Relaxed structures: Fm-3m Cu(111) on Pnnm CaCl2(100)

15 cells of Cu(111) on 3 of CaCl2(100), with [10-1] along [01-1]; the film is strained by +1.8% and −4.5% in the plane and +1.1% along its normal. The learned potential PET-MAD placed the film on the substrate, for up to three pairs of terminations. DFT then relaxed up to 6 Å on each side of the interface, with the rest of the substrate held and the rest of the film rigid, and the same atoms of each slab alone.

The interface (Ca18Cl36Cu90), relaxed in r2SCAN+rVV10:
144
Lattice="4.1424 6.4713 0 -8.2848 6.4713 0 0 0 44.8" pbc="T T F"
Cl -0.003 2.683 7.26
Cl -4.146 9.155 7.26
Cl -0.003 9.155 7.26
Ca -2.074 3.172 8.831
Ca -6.217 9.644 8.831
Ca -2.074 9.644 8.831
Cl -4.144 4.245 10.346
Cl -0.002 4.245 10.346
Cl -4.144 10.716 10.346
Cl -6.215 7.404 10.384
Cl -2.073 7.404 10.384
Cl 2.07 7.404 10.384
Ca -4.145 6.452 11.927
Ca -0.002 6.452 11.927
Ca -4.145 12.923 11.927
Cl -6.214 5.391 13.353
Cl -2.071 5.391 13.353
Cl 2.071 5.391 13.353
Cl 0 2.155 13.608
Cl -4.142 8.626 13.608
Cl 0 8.626 13.608
Ca -2.071 3.236 15.032
Ca 2.071 3.236 15.032
Ca -2.071 9.707 15.032
Cl -4.142 4.316 16.455
Cl 0 4.316 16.455
Cl -4.142 10.787 16.455
Cl -6.214 7.552 16.71
Cl -2.071 7.552 16.71
Cl 2.071 7.552 16.71
Ca 0 0 18.133
Ca -4.142 6.471 18.133
Ca 0 6.471 18.133
Cl -6.214 5.391 19.556
Cl -2.071 5.391 19.556
Cl 2.071 5.391 19.556
Cl 0 2.155 19.812
Cl -4.142 8.626 19.812
Cl 0 8.626 19.812
Ca 2.075 3.245 21.228
Ca -2.07 3.255 21.233
Ca -2.075 9.721 21.229
Cl -4.152 4.605 22.357
Cl 0.018 4.609 22.355
Cl -4.148 11.085 22.357
Cl -6.188 7.831 23.281
Cl -2.086 7.83 23.266
Cl 2.064 7.829 23.27
Ca -4.129 6.399 24.421
Ca -0.018 6.431 24.397
Ca -4.134 12.913 24.387
Cl -2.047 4.642 25.035
Cl 2.075 4.702 25.124
Cl -2.091 11.135 25.085
Cu -1.952 5.595 27.244
Cu 0.236 1.257 27.292
Cu -3.376 3.397 27.327
Cu -0.87 3.39 27.319
Cu 1.598 3.396 27.276
Cu -6.924 5.599 27.281
Cu 3.022 5.596 27.302
Cu -5.548 7.734 27.297
Cu -3.084 7.725 27.301
Cu -0.577 7.734 27.294
Cu 1.895 7.739 27.302
Cu -1.701 9.868 27.271
Cu -4.427 5.612 27.421
Cu 0.523 5.608 27.395
Cu -4.191 9.852 27.361
Cu -1.042 2.002 29.382
Cu -4.637 4.151 29.368
Cu -2.148 4.164 29.352
Cu 0.338 4.153 29.363
Cu -5.743 6.317 29.402
Cu -3.227 6.32 29.404
Cu -0.774 6.314 29.378
Cu 1.735 6.32 29.408
Cu -6.833 8.478 29.356
Cu -4.355 8.468 29.398
Cu -1.869 8.482 29.359
Cu 0.624 8.471 29.382
Cu -5.467 10.631 29.357
Cu -2.973 10.634 29.354
Cu -4.075 12.779 29.354
Cu -2.328 2.771 31.44
Cu 0.158 2.769 31.435
Cu -5.926 4.913 31.441
Cu -3.442 4.914 31.446
Cu -0.955 4.917 31.439
Cu 1.529 4.913 31.442
Cu -7.032 7.083 31.432
Cu -4.541 7.075 31.448
Cu -2.05 7.088 31.445
Cu 0.427 7.078 31.439
Cu 2.922 7.08 31.445
Cu -5.645 9.239 31.439
Cu -3.155 9.245 31.439
Cu -0.672 9.237 31.436
Cu -4.27 11.389 31.439
Cu -0.039 1.346 33.511
Cu -3.629 3.503 33.511
Cu -1.144 3.503 33.511
Cu 1.342 3.503 33.511
Cu -7.219 5.66 33.511
Cu -4.734 5.66 33.511
Cu -2.248 5.66 33.511
Cu 0.237 5.66 33.511
Cu 2.722 5.661 33.511
Cu -5.839 7.818 33.511
Cu -3.353 7.818 33.511
Cu -0.868 7.818 33.511
Cu 1.618 7.818 33.511
Cu -4.458 9.975 33.511
Cu -1.972 9.975 33.511
Cu -1.289 2.068 35.557
Cu 1.197 2.068 35.557
Cu -4.879 4.225 35.557
Cu -2.393 4.225 35.557
Cu 0.092 4.225 35.557
Cu 2.578 4.225 35.557
Cu -5.983 6.382 35.557
Cu -3.498 6.382 35.557
Cu -1.012 6.382 35.557
Cu 1.473 6.382 35.557
Cu 3.958 6.382 35.557
Cu -4.603 8.539 35.557
Cu -2.117 8.539 35.557
Cu 0.368 8.539 35.557
Cu -3.222 10.696 35.557
Cu -2.535 2.796 37.6
Cu -0.05 2.796 37.6
Cu -6.125 4.953 37.6
Cu -3.64 4.953 37.6
Cu -1.154 4.953 37.6
Cu 1.331 4.953 37.6
Cu -7.23 7.11 37.6
Cu -4.744 7.11 37.6
Cu -2.259 7.11 37.6
Cu 0.227 7.11 37.6
Cu 2.712 7.11 37.6
Cu -5.849 9.267 37.6
Cu -3.363 9.267 37.6
Cu -0.878 9.267 37.6
Cu -4.468 11.424 37.6

The strained slab of Fm-3m Cu(111) alone (Cu90), relaxed in r2SCAN+rVV10:
90
Lattice="4.1424 6.4713 0 -8.2848 6.4713 0 0 0 24" pbc="T T F"
Cu 0.25 1.277 6.844
Cu -3.34 3.434 6.844
Cu -0.855 3.434 6.844
Cu 1.631 3.434 6.844
Cu -6.929 5.592 6.845
Cu -4.444 5.592 6.845
Cu -1.959 5.592 6.845
Cu 0.527 5.592 6.845
Cu 3.012 5.592 6.845
Cu -5.549 7.749 6.845
Cu -3.064 7.749 6.845
Cu -0.578 7.749 6.844
Cu 1.907 7.749 6.845
Cu -4.169 9.905 6.844
Cu -1.683 9.906 6.844
Cu -1.022 2.01 8.901
Cu -4.612 4.167 8.901
Cu -2.127 4.167 8.9
Cu 0.358 4.168 8.901
Cu -5.716 6.325 8.902
Cu -3.231 6.325 8.901
Cu -0.745 6.325 8.901
Cu 1.74 6.325 8.902
Cu -6.821 8.482 8.9
Cu -4.336 8.481 8.901
Cu -1.85 8.482 8.901
Cu 0.635 8.481 8.901
Cu -5.441 10.638 8.9
Cu -2.956 10.639 8.901
Cu -4.059 12.796 8.901
Cu -2.303 2.761 10.963
Cu 0.183 2.761 10.964
Cu -5.893 4.918 10.964
Cu -3.408 4.918 10.964
Cu -0.922 4.918 10.963
Cu 1.563 4.918 10.964
Cu -6.997 7.075 10.964
Cu -4.512 7.075 10.964
Cu -2.026 7.075 10.964
Cu 0.459 7.075 10.964
Cu 2.945 7.075 10.964
Cu -5.617 9.232 10.963
Cu -3.131 9.232 10.964
Cu -0.646 9.232 10.964
Cu -4.236 11.389 10.963
Cu 0.005 1.335 13.027
Cu -3.586 3.492 13.027
Cu -1.1 3.492 13.027
Cu 1.385 3.492 13.027
Cu -7.176 5.649 13.027
Cu -4.69 5.649 13.027
Cu -2.205 5.649 13.027
Cu 0.281 5.649 13.027
Cu 2.766 5.649 13.027
Cu -5.795 7.806 13.027
Cu -3.309 7.806 13.027
Cu -0.824 7.806 13.027
Cu 1.661 7.806 13.027
Cu -4.414 9.963 13.027
Cu -1.929 9.963 13.027
Cu -1.245 2.057 15.072
Cu 1.24 2.057 15.072
Cu -4.835 4.214 15.072
Cu -2.35 4.214 15.072
Cu 0.136 4.214 15.072
Cu 2.621 4.214 15.072
Cu -5.94 6.371 15.072
Cu -3.454 6.371 15.072
Cu -0.969 6.371 15.072
Cu 1.517 6.371 15.072
Cu 4.002 6.371 15.072
Cu -4.559 8.528 15.072
Cu -2.073 8.528 15.072
Cu 0.412 8.528 15.072
Cu -3.178 10.685 15.072
Cu -2.491 2.784 17.116
Cu -0.006 2.784 17.116
Cu -6.081 4.941 17.116
Cu -3.596 4.941 17.116
Cu -1.111 4.941 17.116
Cu 1.375 4.941 17.116
Cu -7.186 7.098 17.116
Cu -4.701 7.098 17.116
Cu -2.215 7.098 17.116
Cu 0.27 7.099 17.116
Cu 2.756 7.099 17.116
Cu -5.805 9.256 17.116
Cu -3.32 9.256 17.116
Cu -0.834 9.256 17.116
Cu -4.424 11.413 17.116
